Relaxed structures: Hf5SnSb2

Films of Hf5SnSb2 with (101) faces were cut to different thicknesses. Each has the bulk's composition, and bare surfaces. Indices refer to the conventional cell of the ordered crystal (I4/mcm). The in-plane lattice was held at the bulk's, and all atoms relaxed.

Hf5SnSb2 (I4/mcm), relaxed in PBEsol:
{"group": "I4/mcm", "cell": {"a": 10.956, "c": 5.597}, "sites": [["Hf", "4b", 0, 0.5, 0.25], ["Hf", "16k", 0.0755, 0.2244, 0], ["Sb", "8h", 0.1656, 0.3344, 0.5], ["Sn", "4a", 0, 0, 0.25]]}

The (101) surface of Hf5SnSb2 (I4/mcm), 5.0 Å film, relaxed in r2SCAN:
16
Lattice="8.2928 -0.0056 0 -0.9626 8.2368 0 0 0 17.2318" pbc="T T F"
Sb 6.745 3.868 6.96
Sb 3.702 6.647 6.968
Sn -0.523 7.985 7.047
Hf 1.031 5.532 7.414
Hf 6.157 1.034 7.513
Hf 0.964 2.5 7.482
Hf 3.77 3.624 7.488
Hf 3.152 0.475 8.489
Hf 6.093 6.05 8.743
Hf 5.476 2.902 9.744
Hf 3.089 5.492 9.719
Hf -0.078 0.999 9.817
Hf -0.012 4.031 9.75
Sn 0.513 6.783 10.185
Sb 2.5 2.658 10.272
Sb 4.581 8.115 10.264

The (101) surface of Hf5SnSb2 (I4/mcm), 5.0 Å film, relaxed in PBEsol:
16
Lattice="8.2373 0 0 -0.9506 8.1822 0 0 0 17.2318" pbc="T T F"
Sb 6.708 3.87 6.978
Sb 3.705 6.601 6.993
Sn -0.516 7.911 7.058
Hf 1.052 5.489 7.443
Hf 6.116 1.047 7.517
Hf 0.96 2.474 7.5
Hf 3.746 3.596 7.511
Hf 3.13 0.462 8.48
Hf 6.058 6.027 8.751
Hf 5.442 2.893 9.721
Hf -0.009 4.015 9.732
Hf 3.072 5.442 9.715
Hf -0.101 1 9.789
Sn 0.516 6.76 10.174
Sb 4.532 8.071 10.239
Sb 2.48 2.619 10.254

The (101) surface of Hf5SnSb2 (I4/mcm), 7.5 Å film, relaxed in r2SCAN:
24
Lattice="8.2928 -0.0056 0 -0.9626 8.2368 0 0 0 19.7238" pbc="T T F"
Hf 1.121 2.314 6.865
Sb 3.767 6.487 7.046
Sn -0.477 7.743 6.977
Hf 3.916 3.596 7.29
Hf 6.167 0.811 7.425
Hf 1.167 5.295 7.644
Sb 6.995 3.592 7.724
Hf 3.199 0.55 8.214
Hf 6.143 6.07 8.935
Sb 2.213 2.991 9.509
Hf -0.114 1.239 9.671
Hf 5.06 2.79 9.862
Sn 0.523 7.013 9.862
Hf 3.154 5.708 10.053
Sb 4.626 8.221 10.215
Hf -0.1 4.249 10.789
Hf 3.05 0.683 11.51
Sb 5.634 4.804 12
Hf 7.035 7.449 12.08
Hf 2.966 3.66 12.299
Hf 5.993 1.747 12.434
Sb 0.589 1.938 12.677
Sn 1.364 6.104 12.747
Hf 4.079 7.059 12.859

The (101) surface of Hf5SnSb2 (I4/mcm), 7.5 Å film, relaxed in PBEsol:
24
Lattice="8.2373 0 0 -0.9506 8.1822 0 0 0 19.7238" pbc="T T F"
Hf 1.12 2.293 6.9
Sn -0.478 7.672 7.004
Sb 3.777 6.437 7.091
Hf 3.903 3.562 7.324
Hf 6.114 0.838 7.449
Hf 1.185 5.254 7.665
Sb 6.968 3.594 7.778
Hf 3.177 0.528 8.218
Hf 6.105 6.045 8.977
Sb 2.204 2.946 9.524
Hf -0.124 1.22 9.658
Hf 5.033 2.781 9.862
Sn 0.525 6.968 9.862
Hf 3.127 5.66 10.066
Sb 4.574 8.172 10.2
Hf -0.085 4.222 10.747
Hf 3.01 0.676 11.506
Sb 5.617 4.796 11.945
Hf 6.983 7.426 12.059
Hf 2.979 3.63 12.274
Hf 5.94 1.748 12.4
Sb 0.573 1.955 12.633
Sn 1.34 6.053 12.719
Hf 4.05 7.019 12.824

The (101) surface of Hf5SnSb2 (I4/mcm), 10.0 Å film, relaxed in r2SCAN:
32
Lattice="8.2928 -0.0056 0 -0.9626 8.2368 0 0 0 22.2159" pbc="T T F"
Hf 1.085 2.313 6.893
Sn -0.503 7.762 6.926
Sb 3.698 6.501 7.039
Hf 3.803 3.599 7.301
Hf 6.124 0.764 7.502
Sb 6.895 3.582 7.601
Hf 1.084 5.27 7.643
Hf 3.151 0.576 8.239
Hf 6.122 6.113 8.845
Sb 2.191 2.952 9.606
Hf 8.141 1.185 9.66
Hf 5.04 2.763 9.813
Sn 0.477 7.021 9.836
Hf 3.167 5.669 9.956
Sb 4.654 8.164 10.432
Hf -0.189 4.2 10.606
Hf 3.057 0.625 11.61
Sb 5.544 4.892 11.784
Hf 7.031 7.388 12.26
Hf 6.121 2.057 12.402
Sn 1.428 6.041 12.38
Sb 0.677 1.874 12.61
Hf 3.02 3.635 12.556
Hf 4.076 6.944 13.371
Hf -0.283 4.25 13.977
Sb 4.266 1.238 14.615
Hf 0.822 7.792 14.572
Hf 5.037 4.056 14.714
Hf 7.358 1.221 14.915
Sb 6.5 6.556 15.177
Hf 1.783 2.513 15.323
Sn 2.408 5.301 15.289

The (101) surface of Hf5SnSb2 (I4/mcm), 10.0 Å film, relaxed in PBEsol:
32
Lattice="8.2373 0 0 -0.9506 8.1822 0 0 0 22.2159" pbc="T T F"
Hf 1.1 2.304 6.959
Sn -0.489 7.703 6.975
Sb 3.698 6.461 7.081
Hf 3.804 3.584 7.353
Hf 6.08 0.784 7.537
Sb 6.865 3.583 7.647
Hf 1.103 5.231 7.673
Hf 3.144 0.561 8.274
Hf 6.086 6.084 8.88
Sb 2.199 2.919 9.647
Hf 8.079 1.197 9.66
Hf 5.032 2.75 9.824
Sn 0.478 6.987 9.845
Hf 3.147 5.632 9.972
Sb 4.621 8.11 10.438
Hf -0.179 4.186 10.587
Hf 3.031 0.61 11.629
Sb 5.517 4.868 11.778
Hf 6.992 7.346 12.244
Hf 6.057 2.046 12.392
Sn 1.423 5.991 12.371
Sb 0.653 1.877 12.568
Hf 3.01 3.599 12.556
Hf 4.053 6.895 13.336
Hf -0.292 4.235 13.941
Hf 0.798 7.747 14.543
Sb 4.224 1.213 14.569
Hf 5.009 4.012 14.679
Hf 7.285 1.211 14.863
Sb 6.441 6.517 15.135
Sn 2.39 5.276 15.241
Hf 1.752 2.492 15.257

The (101) surface of Hf5SnSb2 (I4/mcm), 12.5 Å film, relaxed in r2SCAN:
40
Lattice="8.2928 -0.0056 0 -0.9626 8.2368 0 0 0 24.7079" pbc="T T F"
Hf 1.082 2.33 6.916
Sn -0.498 7.775 6.91
Sb 3.696 6.528 7.021
Hf 3.812 3.628 7.283
Hf 6.138 0.802 7.487
Sb 6.894 3.623 7.542
Hf 1.094 5.28 7.628
Hf 3.177 0.599 8.24
Hf 6.105 6.115 8.827
Sb 2.202 2.984 9.605
Hf -0.119 1.222 9.671
Hf 5.066 2.857 9.795
Sn 0.453 7.025 9.781
Hf 3.175 5.722 9.977
Sb 5.604 -0.001 10.366
Hf -0.216 4.223 10.575
Hf 2.981 0.627 11.515
Sb 5.585 4.908 11.85
Hf 7.056 7.443 12.204
Hf 6.152 2.088 12.354
Sn 1.383 6.05 12.354
Hf 3.074 3.61 12.504
Sb 0.726 1.856 12.858
Hf 4.104 7.006 13.193
Hf -0.247 4.251 14.133
Sb 4.141 1.302 14.342
Hf 0.85 7.792 14.731
Hf 7.042 1.098 14.913
Sn 2.458 5.239 14.927
Hf 5.053 3.996 15.037
Sb 6.536 6.504 15.103
Hf 1.865 2.511 15.881
Hf 4.054 7.198 16.468
Hf 0.651 5.674 17.079
Hf 4.876 1.926 17.221
Sb 7.591 3.002 17.166
Hf 6.99 8.178 17.425
Sb 2.553 0.166 17.687
Sn 3.313 4.38 17.798
Hf 6.015 5.316 17.792

The (101) surface of Hf5SnSb2 (I4/mcm), 12.5 Å film, relaxed in PBEsol:
40
Lattice="8.2373 0 0 -0.9506 8.1822 0 0 0 24.7079" pbc="T T F"
Hf 1.094 2.306 6.996
Sn -0.482 7.701 6.963
Sb 3.704 6.478 7.081
Hf 3.815 3.601 7.349
Hf 6.102 0.81 7.541
Sb 6.867 3.613 7.611
Hf 1.121 5.229 7.667
Hf 3.174 0.577 8.288
Hf 6.074 6.076 8.885
Hf -0.111 1.203 9.694
Sb 2.207 2.947 9.657
Hf 5.055 2.834 9.826
Sn 0.463 6.967 9.798
Hf 3.16 5.676 10.009
Sb 4.613 8.174 10.384
Hf -0.206 4.182 10.585
Hf 2.959 0.607 11.533
Sb 5.562 4.876 11.87
Hf 7.012 7.4 12.192
Hf 6.103 2.067 12.354
Sn 1.365 5.997 12.354
Hf 3.058 3.586 12.516
Sb 0.718 1.854 12.838
Hf 4.064 6.958 13.174
Hf -0.257 4.227 14.123
Sb 4.103 1.293 14.324
Hf 0.839 7.743 14.699
Hf 6.985 1.116 14.881
Sn 2.432 5.213 14.91
Hf 5.01 3.978 15.014
Sb 6.475 6.482 15.051
Hf 1.85 2.501 15.823
Hf 4.01 7.169 16.419
Hf 0.63 5.666 17.041
Sb 7.549 3.005 17.097
Hf 4.853 1.922 17.167
Hf 6.939 8.154 17.358
Sb 2.523 0.194 17.627
Sn 3.271 4.359 17.745
Hf 5.967 5.302 17.712
